Relaxed point defects in Sc6CN2 (C2/m)

Each is one defect in a periodic cell, named by the atoms that it adds and removes. Nearby atoms may have rearranged, and its site needn't be the most stable one. Unless it was free, the lattice is the bulk crystal's, which may come from another functional.

One interstitial Li atom (C8LiN16Sc48), relaxed in r2SCAN with the lattice free:
73
Lattice="1.613 -6.5289 -6.4058 -1.613 -6.5289 6.4059 -14.3484 0 0.0491" pbc="T T T"
Sc -10.539 -6.533 -5.827
Sc -5.87 -6.533 -4.866
N -10.794 -8.19 -4.303
N -10.794 -4.875 -4.303
N -3.697 -6.533 -4.239
Sc -8.656 -8.199 -3.681
Sc -8.656 -4.867 -3.681
Sc -1.576 -6.533 -3.639
Sc -10.965 -6.533 -2.928
Sc -11.168 -9.767 -2.738
Sc -4.034 -8.168 -2.746
Sc -4.034 -4.897 -2.746
Sc -11.168 -3.299 -2.738
N -8.954 -6.533 -2.196
N -9.04 -9.785 -2.141
N -1.931 -8.185 -2.149
N -1.931 -4.881 -2.149
N -9.04 -3.281 -2.141
Sc 0.17 -8.324 -1.571
Sc 0.17 -4.741 -1.571
Sc 0.274 -11.451 -1.545
Sc -6.862 -9.796 -1.523
Sc -6.841 -6.533 -1.526
Sc -6.862 -3.269 -1.523
Sc 0.274 -1.615 -1.545
Li -12.645 -6.533 -1.422
Sc -9.34 -8.143 -0.652
Sc -9.34 -4.923 -0.652
Sc -9.341 -11.419 -0.616
Sc -2.228 -9.83 -0.615
Sc -2.163 -6.533 -0.631
Sc -2.228 -3.235 -0.615
Sc -9.341 -1.646 -0.616
C -7.174 -11.425 0.013
C -0.046 -9.829 0.013
C -7.18 -8.163 0.006
C -14.256 -6.533 -0.044
C -7.18 -4.902 0.006
C -0.046 -3.237 0.013
C -7.174 -1.64 0.013
C -0.014 -0.004 0.005
Sc -5.015 -11.428 0.648
Sc -12.193 -9.769 0.64
Sc -5.017 -8.162 0.644
Sc -5.017 -4.903 0.644
Sc -12.193 -3.296 0.64
Sc -5.015 -1.637 0.648
Sc -12.112 -6.533 0.867
Sc -7.49 -9.788 1.54
Sc -7.502 -6.533 1.534
Sc -7.49 -3.277 1.54
Sc -14.638 -11.443 1.594
Sc -14.654 -8.152 1.556
Sc -14.654 -4.914 1.556
Sc -14.638 -1.622 1.594
N -5.327 -9.791 2.164
N -12.482 -8.182 2.226
N -5.325 -6.533 2.157
N -12.482 -4.883 2.226
N -5.327 -3.274 2.164
Sc -3.208 -9.771 2.745
Sc -3.208 -3.294 2.745
Sc -10.33 -8.163 2.798
Sc -3.2 -6.533 2.758
Sc -10.33 -4.902 2.798
Sc -5.65 -8.155 3.66
Sc -12.8 -6.533 3.736
Sc -5.65 -4.91 3.66
N -3.523 -8.152 4.255
N -10.653 -6.533 4.295
N -3.523 -4.914 4.255
Sc -8.481 -6.533 4.894
Sc -3.808 -6.533 5.785
